Relaxed point defects in Zn4SeS3 (P-43m)

Each is one defect in a periodic cell, named by the atoms that it adds and removes. Nearby atoms may have rearranged, and its site needn't be the most stable one. Unless it was free, the lattice is the bulk crystal's, which may come from another functional.

One S vacancy (S17Se6Zn24, charge +2), loosely relaxed in r2SCAN:
47
Lattice="-5.4581 -5.4581 5.4581 -5.4581 5.4581 5.4581 -5.4581 0 -10.9161" pbc="T T T"
Zn -7.235 1.065 -6.535
S -8.141 -2.698 -5.491
Se -5.41 0.025 -5.497
Se -10.899 -0.022 -5.439
S -8.232 2.761 -5.442
Zn -9.132 -4.395 -4.396
Zn -6.773 -1.408 -4.063
Zn -9.549 1.416 -4.023
S -8.129 0.026 -2.781
S -2.73 -0.001 -2.738
S -10.914 2.745 -2.736
S -5.438 2.712 -2.737
Zn -6.787 -4.05 -1.408
Zn -4.034 -1.4 -1.396
Zn -12.279 1.415 -1.447
Zn -6.815 1.422 -1.384
Zn -9.501 4.034 -1.418
Zn -9.121 -1.067 -1.082
S -8.135 -2.759 0.014
Se -10.935 -0.02 -0.023
Se -5.456 -0.023 -0.015
Se -0.043 0.029 0.027
S -8.194 2.717 -0.015
Zn -9.502 -4.049 1.42
Zn -12.262 -1.455 1.413
Zn -6.826 -1.38 1.428
Zn -9.513 1.4 1.403
Zn -4.123 1.407 1.392
Zn -6.878 4.06 1.386
S -5.476 -2.746 2.728
S -13.583 -0.028 2.745
S -8.184 0.001 2.728
S -2.786 -0.027 2.7
S -10.888 2.734 2.724
S -5.483 2.73 2.719
Zn -6.872 -4.054 4.023
Zn -9.548 -1.38 4.023
Zn -4.111 -1.45 4.032
Zn -6.857 1.404 4.054
Zn -4.147 4.049 4.051
S -8.233 -2.758 5.43
Se -10.917 -0.02 5.462
S -8.18 2.718 5.468
Zn -7.25 -1.069 6.533
Zn -9.558 1.421 6.833
Zn -6.868 4.037 6.866
S -8.243 0.025 8.229

One S vacancy (S17Se6Zn24, charge -2), relaxed in r2SCAN:
47
Lattice="-5.4581 -5.4581 5.4581 -5.4581 5.4581 5.4581 -5.4581 0 -10.9161" pbc="T T T"
Zn -6.87 -1.329 -9.475
Zn -6.947 1.863 -7.305
Zn -9.541 -1.411 -6.748
Se -5.497 0.201 -5.697
S -8.086 -2.734 -5.484
S -8.281 2.717 -5.444
Se -10.879 -5.258 -5.235
Se -11.042 -0.207 -5.249
Zn -6.795 -1.259 -4.218
Zn -9.559 1.337 -4.076
Zn -9.422 -3.591 -3.618
Zn -12.373 -1.865 -3.562
S -8.119 0.03 -2.782
S -2.729 -0.005 -2.735
S -10.917 2.729 -2.737
Zn -9.448 -1.86 -1.906
Zn -9.508 4.127 -1.459
Zn -6.825 -4.067 -1.438
Zn -4.063 -1.433 -1.432
Zn -12.274 1.34 -1.396
Zn -6.85 1.419 -1.445
Zn -15.029 -1.258 -1.248
Se -10.787 -0.205 -0.219
S -8.115 -2.743 -0.004
Se -5.472 -0.015 -0.019
S -8.197 2.741 -0.029
Zn -9.503 -4.075 1.31
Zn -12.292 -1.413 1.279
Zn -9.549 1.302 1.276
Zn -6.859 -1.417 1.413
Zn -4.089 1.393 1.428
Zn -6.851 4.026 1.424
S -10.896 2.734 2.617
S -10.889 -2.732 2.674
S -13.547 -0.031 2.676
S -8.187 0.015 2.725
S -5.483 -2.731 2.774
S -2.826 -0.03 2.771
S -5.472 2.736 2.833
Zn -9.512 -1.421 4.038
Zn -6.873 -4.075 4.136
Zn -6.821 1.3 4.174
S -8.255 -2.745 5.453
Se -10.899 -0.017 5.465
S -8.176 2.736 5.475
Zn -9.524 1.417 6.894
S -8.25 0.03 8.226

One S vacancy (S17Se6Zn24, charge +1, atomic moments summing to 0.4 μB), relaxed in r2SCAN:
47
Lattice="-5.4581 -5.4581 5.4581 -5.4581 5.4581 5.4581 -5.4581 0 -10.9161" pbc="T T T"
Se -5.485 0.031 -10.878
Zn -6.994 1.322 -6.779
S -8.16 -2.707 -5.472
Se -5.433 0.035 -5.511
S -8.211 2.75 -5.46
Se -10.912 -0.035 -5.428
Zn -9.369 -4.152 -4.165
Zn -6.803 -1.387 -4.078
Zn -9.533 1.407 -4.05
S -8.164 0.005 -2.77
S -13.668 0.003 -2.701
S -2.726 0.003 -2.735
S -10.912 2.739 -2.736
Zn -6.817 -4.055 -1.408
Zn -4.044 -1.406 -1.405
Zn -12.295 1.407 -1.427
Zn -6.843 1.406 -1.403
Zn -9.501 4.045 -1.41
Zn -9.365 -1.305 -1.321
S -8.168 -2.751 -0.01
Se -10.919 -0.03 -0.039
Se -5.461 -0.014 -0.018
S -8.187 2.717 -0.009
Zn -9.512 -4.055 1.402
Zn -12.299 -1.414 1.394
Zn -6.842 -1.399 1.397
Zn -9.508 1.38 1.391
Zn -4.098 1.4 1.394
Zn -6.863 4.051 1.397
S -10.912 -2.732 2.713
S -5.464 -2.732 2.736
S -13.622 -0.001 2.734
S -8.184 -0.016 2.725
S -2.75 0.001 2.713
S -10.898 2.727 2.709
S -5.472 2.722 2.739
Zn -9.531 -1.397 4.049
Zn -6.864 -4.051 4.05
Zn -4.075 -1.413 4.051
Zn -6.863 1.38 4.064
Zn -4.112 4.069 4.067
S -8.206 -2.747 5.458
Se -10.913 -0.012 5.462
S -8.186 2.714 5.462
Zn -7 -1.315 6.779
Zn -9.533 1.405 6.855
Zn -6.872 4.044 6.863

One S vacancy (S17Se6Zn24, charge -3, atomic moments summing to 0.5 μB), relaxed in r2SCAN:
47
Lattice="-5.4581 -5.4581 5.4581 -5.4581 5.4581 5.4581 -5.4581 0 -10.9161" pbc="T T T"
Zn -6.855 -1.328 -9.489
S -8.195 0.029 -8.153
Zn -6.732 2.018 -7.172
Zn -9.483 -1.359 -6.81
Se -5.504 0.139 -5.615
S -8.094 -2.718 -5.521
S -8.275 2.736 -5.404
Se -10.863 -5.319 -5.315
Se -10.996 -0.153 -5.324
Zn -6.837 -1.298 -4.163
Zn -9.533 1.335 -4.05
Zn -9.635 -3.446 -3.75
Zn -12.13 -2.014 -3.704
S -8.186 -0.036 -2.73
S -2.726 -0.031 -2.736
S -10.914 2.732 -2.737
Zn -9.712 -2.022 -1.759
Zn -6.895 1.389 -1.464
Zn -6.881 -4.07 -1.419
Zn -4.072 -1.426 -1.404
Zn -12.295 1.341 -1.416
Zn -9.518 4.128 -1.444
Zn -14.987 -1.302 -1.306
Se -10.83 -0.144 -0.146
S -8.125 -2.753 0.05
Se -5.483 -0.002 -0.009
S -8.2 2.735 -0.023
Zn -9.513 -4.091 1.342
Zn -12.34 -1.361 1.335
Zn -9.575 1.342 1.306
Zn -6.852 -1.419 1.43
Zn -4.036 1.386 1.405
Zn -6.841 4.027 1.39
S -10.923 -2.738 2.681
S -13.63 0.023 2.681
S -8.188 0.034 2.724
S -10.917 2.734 2.679
S -5.452 -2.734 2.768
S -5.453 2.731 2.769
Zn -9.525 -1.421 4.019
Zn -6.858 -4.091 4.108
Zn -6.798 1.338 4.143
S -8.247 -2.752 5.398
Se -10.891 0 5.457
S -8.174 2.734 5.468
Zn -9.481 1.392 6.917
S -8.183 -0.029 8.178

One Se vacancy (S18Se5Zn24, charge +2), relaxed in r2SCAN:
47
Lattice="-5.4581 -5.4581 5.4581 -5.4581 5.4581 5.4581 -5.4581 0 -10.9161" pbc="T T T"
Zn -6.831 1.377 -6.821
S -8.183 -2.736 -5.492
Se -5.457 -0.004 -5.448
S -8.184 2.738 -5.442
Zn -6.843 -1.385 -4.051
Zn -9.507 1.372 -4.065
Zn -9.249 -3.797 -3.801
S -10.939 -2.732 -2.735
S -5.467 -2.734 -2.732
S -13.64 0.029 -2.732
S -8.186 0 -2.736
S -2.725 -0.024 -2.726
S -10.885 2.74 -2.74
Zn -6.849 -4.056 -1.394
Zn -9.505 -1.381 -1.385
Zn -4.109 -1.387 -1.402
Zn -12.259 1.377 -1.378
Zn -6.865 1.415 -1.41
Zn -9.519 4.076 -1.365
S -8.187 -2.736 -0.004
Se -10.893 0.001 0.007
Se -5.48 0.002 -0.013
S -8.188 2.733 -0.005
Zn -9.527 -4.054 1.388
Zn -12.267 -1.39 1.394
Zn -6.869 -1.38 1.378
Zn -9.511 1.416 1.405
Zn -4.109 1.374 1.371
Zn -6.856 4.073 1.356
Zn -1.659 -1.658 1.657
S -10.907 -2.733 2.726
S -5.43 -2.732 2.725
S -13.648 -0.024 2.715
S -8.185 0.003 2.726
S -2.73 0.027 2.725
S -5.487 2.736 2.73
Zn -7.122 -3.797 3.791
Zn -9.529 -1.384 4.042
Zn -4.08 -1.375 4.08
Zn -6.865 1.37 4.061
Se -10.916 -0.005 5.439
S -8.189 2.742 5.432
S -8.189 -2.735 5.481
Se -5.456 0.009 5.457
Zn -6.835 -1.376 6.831
Zn -9.539 1.377 6.81
Zn -9.253 -1.661 9.247

One Se vacancy (S18Se5Zn24, charge -2), relaxed in r2SCAN:
47
Lattice="-5.4581 -5.4581 5.4581 -5.4581 5.4581 5.4581 -5.4581 0 -10.9161" pbc="T T T"
Zn -6.847 1.416 -6.949
S -8.135 -2.725 -5.53
Se -5.444 0.004 -5.495
S -8.125 2.728 -5.49
Zn -9.463 -4.591 -4.647
Zn -6.869 -1.397 -4.115
Zn -9.516 1.453 -4.113
Zn -12.291 -1.437 -4.038
S -10.838 -2.898 -2.918
S -10.919 2.917 -2.943
S -8.193 0.002 -2.755
S -13.573 0.026 -2.745
S -2.77 -0.007 -2.708
S -5.437 2.714 -2.712
Zn -12.242 1.546 -1.574
Zn -9.559 -1.5 -1.52
Zn -9.511 4.062 -1.475
Zn -6.868 -4.079 -1.397
Zn -4.093 -1.405 -1.39
Zn -6.854 1.36 -1.373
Zn -14.898 -0.845 -0.896
Se -10.906 0.001 -0.11
S -8.186 -2.716 -0.005
S -8.188 2.732 -0.007
Se -5.469 -0.002 0.097
Zn -1.465 -0.869 0.899
Zn -9.5 -4.079 1.396
Zn -12.28 -1.406 1.383
Zn -9.522 1.36 1.362
Zn -6.814 -1.502 1.513
Zn -6.868 4.058 1.469
Zn -4.132 1.544 1.56
S -13.598 -0.006 2.706
S -8.185 -0.004 2.743
S -2.799 0.024 2.735
S -10.937 2.716 2.703
S -5.53 -2.897 2.911
S -5.457 2.911 2.925
Zn -4.081 -1.435 4.03
Zn -9.503 -1.404 4.11
Zn -6.865 1.453 4.091
Zn -6.892 -4.604 4.658
S -8.229 -2.727 5.521
Se -10.928 -0.002 5.49
Se -5.462 -0.007 5.45
S -8.25 2.726 5.478
Zn -9.53 1.416 6.94

One Se vacancy (S18Se5Zn24, charge +1, atomic moments summing to 0.4 μB), relaxed in r2SCAN:
47
Lattice="-5.4581 -5.4581 5.4581 -5.4581 5.4581 5.4581 -5.4581 0 -10.9161" pbc="T T T"
Zn -6.856 1.404 -6.848
S -8.211 -2.756 -5.479
Se -5.472 0.003 -5.451
S -8.204 2.757 -5.456
Zn -6.866 -1.411 -4.058
Zn -9.512 1.394 -4.062
Zn -9.494 -4.038 -4.044
S -10.928 -2.755 -2.762
S -10.902 2.766 -2.759
S -8.188 0 -2.737
S -2.705 -0.007 -2.703
Zn -6.862 -4.059 -1.409
Zn -9.509 -1.412 -1.412
Zn -4.085 -1.386 -1.397
Zn -12.293 1.41 -1.409
Zn -6.86 1.404 -1.401
Zn -9.521 4.078 -1.381
S -8.187 -2.739 -0.003
Se -10.905 0.001 -0.022
Se -5.469 0.002 0.014
S -8.187 2.737 -0.001
Zn -9.512 -4.06 1.403
Zn -12.291 -1.387 1.389
Zn -6.863 -1.411 1.406
Zn -1.438 -1.429 1.433
Zn -9.514 1.4 1.398
Zn -4.079 1.407 1.401
Zn -6.852 4.08 1.377
S -10.912 -2.731 2.725
S -13.668 -0.007 2.696
S -8.181 0 2.731
S -2.714 0.012 2.708
S -10.919 2.726 2.726
S -5.472 2.761 2.749
S -5.444 -2.756 2.754
Zn -6.878 -4.038 4.038
Zn -9.504 -1.412 4.051
Zn -4.064 -1.389 4.061
Zn -6.863 1.395 4.061
Se -10.901 0 5.44
S -8.169 2.762 5.449
S -8.162 -2.756 5.472
Se -5.456 0.008 5.454
Zn -6.849 -1.388 6.846
Zn -9.522 1.407 6.834
S -8.199 0.019 8.193
Zn -9.463 -1.438 9.46

One Se vacancy (S18Se5Zn24, charge -3, atomic moments summing to 0.5 μB), relaxed in r2SCAN:
47
Lattice="-5.4581 -5.4581 5.4581 -5.4581 5.4581 5.4581 -5.4581 0 -10.9161" pbc="T T T"
Zn -6.904 1.457 -6.901
S -8.205 -2.777 -5.471
Se -5.475 0.004 -5.494
S -8.196 2.783 -5.486
Zn -9.723 -4.746 -4.476
Zn -6.901 -1.424 -4.129
Zn -9.526 1.469 -4.097
S -10.926 2.859 -2.854
S -10.88 -2.84 -2.842
S -13.555 0.041 -2.777
S -8.205 -0.006 -2.758
S -2.777 -0.032 -2.772
S -5.438 2.718 -2.716
Zn -9.579 -1.464 -1.487
Zn -12.285 1.522 -1.503
Zn -6.86 -4.079 -1.387
Zn -4.048 -1.418 -1.4
Zn -6.857 1.352 -1.402
Zn -9.518 4.038 -1.443
Zn -15.098 -0.682 -1.017
Se -10.919 0.001 -0.052
S -8.187 -2.707 -0.004
Se -5.454 -0.004 0.043
S -8.187 2.7 -0.005
Zn -1.273 -0.694 1.02
Zn -9.514 -4.081 1.381
Zn -12.322 -1.416 1.393
Zn -9.517 1.355 1.395
Zn -6.855 4.037 1.433
Zn -6.794 -1.468 1.481
Zn -4.089 1.518 1.49
S -8.17 -0.008 2.747
S -10.934 2.72 2.709
S -5.491 -2.845 2.834
S -13.593 -0.032 2.765
S -2.813 0.043 2.769
S -5.448 2.853 2.839
Zn -9.472 -1.424 4.121
Zn -4.064 -1.439 4.054
Zn -6.851 1.47 4.082
Zn -6.652 -4.756 4.48
Se -5.458 0.002 5.45
S -8.163 -2.777 5.46
Se -10.897 0.004 5.486
S -8.176 2.78 5.479
Zn -6.848 -1.437 6.849
Zn -9.467 1.454 6.896

One Zn vacancy (S18Se6Zn23, charge -2), relaxed in r2SCAN:
47
Lattice="-5.4581 -5.4581 5.4581 -5.4581 5.4581 5.4581 -5.4581 0 -10.9161" pbc="T T T"
Zn -6.82 1.462 -6.902
Zn -9.445 -1.414 -6.834
S -8.217 -2.747 -5.464
Se -5.455 -0.002 -5.465
S -8.191 2.718 -5.459
Se -10.8 -5.351 -5.359
Zn -6.91 -1.434 -4.14
Zn -9.519 1.401 -4.058
Zn -12.232 4.133 -4.127
Zn -12.285 -1.42 -3.992
S -10.911 -2.756 -2.773
S -5.47 -2.723 -2.734
S -8.187 -0.009 -2.728
S -2.713 -0.006 -2.725
S -10.916 2.725 -2.737
S -5.448 2.715 -2.735
Zn -6.913 -4.116 -1.457
Zn -9.595 -1.448 -1.457
Zn -4.058 -1.413 -1.409
Zn -6.865 1.389 -1.409
Zn -12.353 1.458 -1.368
Zn -9.478 4.091 -1.447
Zn -15.025 -1.329 -1.329
S -8.187 -2.729 -0.011
Se -10.916 -0.007 -0.006
Se -5.451 -0.002 0
S -8.184 2.72 0.006
Zn -9.509 -4.074 1.383
Zn -12.358 -1.369 1.431
Zn -6.857 -1.416 1.394
Zn -9.544 1.4 1.389
Zn -4.041 1.412 1.405
Zn -6.845 4.053 1.392
S -5.465 -2.723 2.734
S -13.657 -0.012 2.71
S -8.193 0.001 2.722
S -2.721 0.013 2.71
S -5.45 2.739 2.737
Zn -6.785 -4.131 4.13
Zn -9.519 -1.414 4.064
Zn -6.845 1.396 4.063
S -8.182 -2.725 5.453
Se -10.909 0.006 5.454
Se -5.459 -0.007 5.451
S -8.172 2.737 5.454
Zn -9.512 1.415 6.869
S -8.196 0.016 8.181

One Zn vacancy (S18Se6Zn23, charge -1, atomic moments summing to 0.7 μB), relaxed in r2SCAN:
47
Lattice="-5.4581 -5.4581 5.4581 -5.4581 5.4581 5.4581 -5.4581 0 -10.9161" pbc="T T T"
Zn -6.795 -1.331 -9.489
Zn -6.829 1.445 -6.873
Zn -9.477 -1.416 -6.839
S -8.232 -2.776 -5.496
Se -5.462 -0.025 -5.457
Se -10.84 -5.352 -5.39
S -8.178 2.721 -5.441
Zn -6.929 -1.466 -4.122
Zn -9.512 1.386 -4.063
Zn -12.291 -1.423 -4.016
S -10.939 -2.783 -2.781
S -5.464 -2.727 -2.737
S -8.191 -0.025 -2.732
S -2.695 0 -2.704
S -10.89 2.729 -2.735
S -5.449 2.709 -2.733
Zn -6.915 -4.116 -1.473
Zn -9.572 -1.475 -1.464
Zn -4.062 -1.411 -1.403
Zn -6.866 1.384 -1.406
Zn -12.33 1.451 -1.39
Zn -9.459 4.093 -1.435
Zn -14.936 -1.333 -1.338
S -8.191 -2.748 -0.019
Se -10.92 -0.021 -0.029
Se -5.455 -0.001 0.009
S -8.18 2.719 0.013
Zn -9.513 -4.079 1.39
Zn -12.34 -1.369 1.442
Zn -6.877 -1.413 1.384
Zn -9.541 1.389 1.382
Zn -4.058 1.42 1.413
Zn -6.839 4.061 1.388
S -5.458 -2.711 2.712
S -13.677 -0.009 2.682
S -8.19 0.007 2.728
S -2.735 0.021 2.735
S -5.439 2.776 2.77
Zn -6.82 -4.034 4.089
Zn -9.53 -1.403 4.058
Zn -6.843 1.4 4.065
S -8.199 -2.716 5.459
Se -10.909 0.021 5.45
Se -5.462 -0.011 5.453
S -8.139 2.77 5.468
Zn -9.503 1.421 6.856
S -8.177 0.02 8.172

One interstitial S atom (S19Se6Zn24, charge -2), relaxed in r2SCAN:
49
Lattice="-5.4581 -5.4581 5.4581 -5.4581 5.4581 5.4581 -5.4581 0 -10.9161" pbc="T T T"
Zn -6.83 -1.35 -9.479
Zn -6.949 1.34 -6.858
S -8.173 -2.749 -5.778
S -8.231 2.741 -5.533
Se -10.884 -5.432 -5.433
Se -10.901 -0.03 -5.45
Se -5.477 -0.023 -5.439
Zn -9.541 1.503 -4.094
Zn -9.468 -4.017 -4.031
Zn -6.875 -1.422 -4.011
Zn -4.065 1.323 -3.95
S -11.252 -2.747 -2.765
S -8.188 -2.716 -2.725
S -2.659 -0.009 -2.656
S -8.186 0.336 -2.739
S -10.95 2.732 -2.745
Zn -12.31 1.328 -1.503
Zn -6.907 -4.035 -1.443
Zn -9.505 -1.443 -1.431
Zn -6.831 1.495 -1.379
Zn -9.54 3.969 -1.351
Zn -3.94 -1.413 -1.343
Se -10.888 -0.021 -0.027
Se -5.472 -0.036 -0.018
S -8.139 2.737 0.058
S -8.196 -2.759 0.326
Zn -12.283 -1.493 1.339
Zn -4.098 1.41 1.34
Zn -9.416 1.341 1.391
Zn -6.847 4.092 1.416
Zn -6.847 -1.396 1.482
S -10.879 -2.722 2.743
S -5.455 -2.744 2.728
S -13.642 -0.335 2.719
S -2.794 0.016 2.658
S -10.579 2.714 2.747
S -5.454 2.738 2.726
S -8.12 0.016 2.795
Zn -4.067 -1.394 3.975
Zn -9.54 -1.349 4.019
Zn -6.822 -4.044 4.083
Zn -6.817 1.414 4.11
S -8.249 -2.731 5.376
Se -10.948 0.025 5.428
S -8.12 2.727 5.535
Zn -6.976 -1.405 6.794
Zn -9.553 1.418 6.825
S -8.253 0.001 8.108
Zn -9.525 -1.357 9.491

One interstitial S atom (S19Se6Zn24, charge -1, atomic moments summing to 0.7 μB), relaxed in r2SCAN:
49
Lattice="-5.4581 -5.4581 5.4581 -5.4581 5.4581 5.4581 -5.4581 0 -10.9161" pbc="T T T"
Zn -6.85 -1.355 -9.522
Zn -6.866 1.349 -6.876
S -8.156 -2.753 -5.78
S -8.178 2.731 -5.555
Se -10.866 -0.011 -5.472
Se -5.449 -0.015 -5.454
Zn -9.4 -4.105 -4.115
Zn -6.942 -1.341 -4.098
Zn -9.526 1.521 -4.116
Zn -4.074 1.321 -3.931
S -11.064 -2.75 -2.773
S -10.954 2.74 -2.777
S -8.186 -2.712 -2.733
S -8.186 0.341 -2.733
S -2.708 -0.038 -2.633
Zn -12.29 1.323 -1.536
Zn -9.426 -1.341 -1.37
Zn -9.552 3.946 -1.364
Zn -6.973 -4.105 -1.349
Zn -4.047 -1.412 -1.327
Zn -6.846 1.519 -1.347
Se -16.34 -0.003 -0.017
Se -10.92 -0.018 -0.014
Se -5.504 -0.009 0.01
S -8.195 2.729 0.09
S -8.21 -2.752 0.316
Zn -12.272 -1.516 1.355
Zn -9.509 1.349 1.411
Zn -4.09 1.418 1.352
Zn -6.876 4.077 1.439
Zn -6.863 -1.378 1.5
S -5.458 -2.738 2.727
S -13.643 -0.322 2.722
S -2.75 0.038 2.659
S -5.459 2.736 2.725
S -10.873 -2.722 2.77
S -8.165 0.042 2.793
S -10.768 2.708 2.766
Zn -4.05 -1.382 3.954
Zn -6.835 -4.05 4.071
Zn -9.524 -1.354 4.056
Zn -6.823 1.416 4.104
S -8.213 -2.728 5.411
Se -10.948 -0.001 5.47
S -8.161 2.728 5.498
Zn -6.869 -1.411 6.781
Zn -9.538 1.41 6.843
S -8.206 -0.036 8.087
Zn -9.499 -1.383 9.469

One interstitial Se atom (S18Se7Zn24, charge -2), loosely relaxed in r2SCAN:
49
Lattice="-5.4581 -5.4581 5.4581 -5.4581 5.4581 5.4581 -5.4581 0 -10.9161" pbc="T T T"
Zn -6.79 1.365 -6.865
Zn -9.49 4.036 -6.851
S -8.424 -2.592 -6.163
S -8.153 2.674 -5.504
Se -5.496 -0.116 -5.403
Zn -9.558 -3.67 -4.4
Zn -4.068 1.33 -4.065
Zn -9.466 1.352 -4.1
Zn -12.145 4.061 -3.938
Zn -6.55 -1.349 -3.612
Se -7.422 -3.49 -3.543
S -10.973 -2.679 -2.78
S -8.17 0.071 -2.65
S -2.548 0.126 -2.749
S -10.945 2.51 -2.72
S -5.43 2.661 -2.737
Zn -9.553 -1.391 -1.425
Zn -12.457 1.29 -1.438
Zn -6.835 1.436 -1.345
Zn -3.637 -1.192 -1.209
Zn -9.66 3.628 -1.149
S -8.288 -2.775 -0.022
Se -16.295 0.014 0.012
Se -10.955 -0.037 0.029
Se -5.386 0.023 0.009
S -8.128 2.565 0.195
Zn -6.955 -1.392 1.242
Zn -4.055 1.525 1.329
Zn -6.825 4.07 1.387
Zn -12.376 -1.445 1.474
Zn -9.589 1.381 1.567
S -5.554 -2.683 2.514
S -2.648 0.161 2.557
S -8.151 -0.053 2.739
S -5.454 2.739 2.743
S -13.865 -0.634 2.958
S -10.332 2.927 3.042
Zn -4.188 -1.185 3.613
Zn -6.704 -3.985 4.044
Zn -9.53 -1.417 3.999
Zn -12.664 1.089 4.049
Zn -6.864 1.397 4.064
S -8.152 -2.705 5.365
Se -10.928 -0.007 5.381
Se -5.423 -0.02 5.374
S -8.008 2.735 5.603
Zn -6.864 -1.385 6.78
Zn -9.536 1.419 6.793
S -8.264 -0.088 8.072

One interstitial Se atom (S18Se7Zn24, charge -1, atomic moments summing to 0.6 μB), loosely relaxed in r2SCAN:
49
Lattice="-5.4581 -5.4581 5.4581 -5.4581 5.4581 5.4581 -5.4581 0 -10.9161" pbc="T T T"
Zn -6.881 1.395 -6.778
S -8.621 -3.092 -6.392
Se -10.839 -0.05 -5.482
Se -5.474 -0.033 -5.402
S -8.188 2.73 -5.436
Se -10.893 5.422 -5.437
Se -7.646 -3.174 -4.075
Zn -9.477 1.385 -4.068
Zn -12.242 4.034 -3.999
Zn -9.67 -4.327 -3.712
Zn -6.61 -1.153 -3.635
S -10.985 -2.745 -2.654
S -2.625 0.057 -2.724
S -10.878 2.648 -2.725
S -8.192 0.141 -2.584
Zn -6.91 -4.003 -1.628
Zn -12.288 1.211 -1.618
Zn -14.937 -1.397 -1.405
Zn -9.536 -1.392 -1.392
Zn -6.798 1.489 -1.32
Zn -3.772 -1.293 -1.216
Zn -9.597 3.809 -1.182
S -8.2 -2.752 -0.078
Se -10.932 -0.018 0.025
Se -5.399 0.034 0.018
S -8.139 2.658 0.167
Zn -6.941 -1.366 1.278
Zn -9.462 -4.066 1.379
Zn -4.027 1.477 1.376
Zn -6.792 4.104 1.404
Zn -12.343 -1.403 1.453
Zn -9.55 1.387 1.505
S -5.553 -2.68 2.531
S -2.657 0.105 2.65
S -10.871 -2.742 2.713
S -8.156 -0.012 2.746
S -5.439 2.734 2.744
S -13.742 -0.355 2.968
S -10.564 2.847 2.988
Zn -4.113 -1.252 3.772
Zn -6.723 -4.016 4.014
Zn -9.51 -1.383 4.049
Zn -6.811 1.377 4.079
S -8.158 -2.762 5.357
Se -10.943 0.026 5.376
S -8.069 2.676 5.567
Zn -6.799 -1.522 6.744
Zn -9.528 1.357 6.846
S -8.185 -0.198 8.001

One interstitial Zn atom (S18Se6Zn25, charge +2), relaxed in r2SCAN:
49
Lattice="-5.4581 -5.4581 5.4581 -5.4581 5.4581 5.4581 -5.4581 0 -10.9161" pbc="T T T"
Zn -6.886 1.394 -6.866
Se -5.429 0.04 -5.492
S -8.207 2.709 -5.471
S -8.18 -2.73 -5.439
Se -10.912 -0.018 -5.444
Zn -9.702 -4.055 -4.065
Zn -6.851 -1.215 -4.065
Zn -9.535 1.4 -4.077
S -10.909 2.749 -2.753
S -10.964 -2.698 -2.72
S -5.482 -2.732 -2.741
S -8.207 0.039 -2.706
S -2.725 0.002 -2.744
S -5.448 2.718 -2.712
Zn -9.429 -1.497 -1.494
Zn -12.314 1.382 -1.548
Zn -6.832 1.402 -1.382
Zn -3.955 -1.312 -1.309
Zn -9.583 3.969 -1.323
Zn -6.861 -4.052 -1.211
S -8.205 -2.694 0.046
Se -10.883 -0.018 -0.025
Se -5.46 -0.006 0.001
S -8.151 2.746 0
Zn -9.518 -4.056 1.427
Zn -12.304 -1.544 1.381
Zn -6.825 -1.383 1.425
Zn -1.419 -1.396 1.381
Zn -12.285 1.373 1.368
Zn -9.357 1.383 1.407
Zn -4.061 1.403 1.397
Zn -6.824 4.065 1.431
S -5.456 -2.748 2.723
S -13.639 0.027 2.72
S -2.718 -0.001 2.715
S -5.453 2.715 2.731
S -8.157 -0.012 2.76
Zn -4.144 -1.315 3.955
Zn -6.864 -4.053 4.053
Zn -9.501 -1.41 4.062
Zn -6.829 1.403 4.072
Zn -4.071 4.045 4.051
S -8.194 -2.748 5.448
Se -5.481 5.434 5.431
Se -10.89 -0.025 5.471
S -8.184 2.707 5.457
Zn -6.902 -1.392 6.823
Zn -9.518 1.401 6.855
S -8.213 -0.017 8.176

S in place of one Zn atom (S19Se6Zn23, charge +2), relaxed in r2SCAN:
48
Lattice="-5.4581 -5.4581 5.4581 -5.4581 5.4581 5.4581 -5.4581 0 -10.9161" pbc="T T T"
Zn -6.898 -1.437 -9.41
Zn -6.905 1.335 -6.811
S -8.188 -2.694 -5.536
Se -10.914 0.011 -5.458
Se -5.461 -0.025 -5.456
S -8.179 2.727 -5.451
Se -10.856 -5.367 -5.402
S -9.541 -4.008 -4.095
Zn -9.505 1.378 -4.058
Zn -6.82 -1.386 -3.998
S -10.992 -2.696 -2.729
S -8.185 -0.006 -2.732
S -2.697 -0.01 -2.699
S -10.901 2.717 -2.723
S -5.437 2.695 -2.725
Zn -6.825 -4.049 -1.374
Zn -14.87 -1.433 -1.448
Zn -9.458 -1.381 -1.367
Zn -4.07 -1.383 -1.384
Zn -12.273 1.331 -1.445
Zn -6.851 1.395 -1.393
Zn -9.525 3.993 -1.336
S -8.193 -2.757 -0.004
Se -10.917 -0.023 -0.007
Se -5.47 -0.003 0.007
S -8.166 2.709 0.021
Zn -9.496 -4.087 1.414
Zn -12.251 -1.464 1.388
Zn -6.889 -1.379 1.38
Zn -9.507 1.389 1.405
Zn -4.106 1.418 1.39
Zn -6.843 4.063 1.398
S -5.464 -2.725 2.69
S -8.184 0.008 2.736
S -2.749 0.02 2.722
S -10.906 2.714 2.735
S -13.569 -0.124 2.802
S -5.45 2.767 2.771
Zn -6.918 -3.946 3.992
Zn -9.533 -1.383 4.034
Zn -4.151 -1.346 3.982
Zn -6.86 1.406 4.057
S -8.216 -2.729 5.453
Se -10.906 -0.01 5.456
S -8.144 2.775 5.458
Zn -6.924 -1.349 6.77
Zn -9.522 1.431 6.805
S -8.196 0.025 8.159
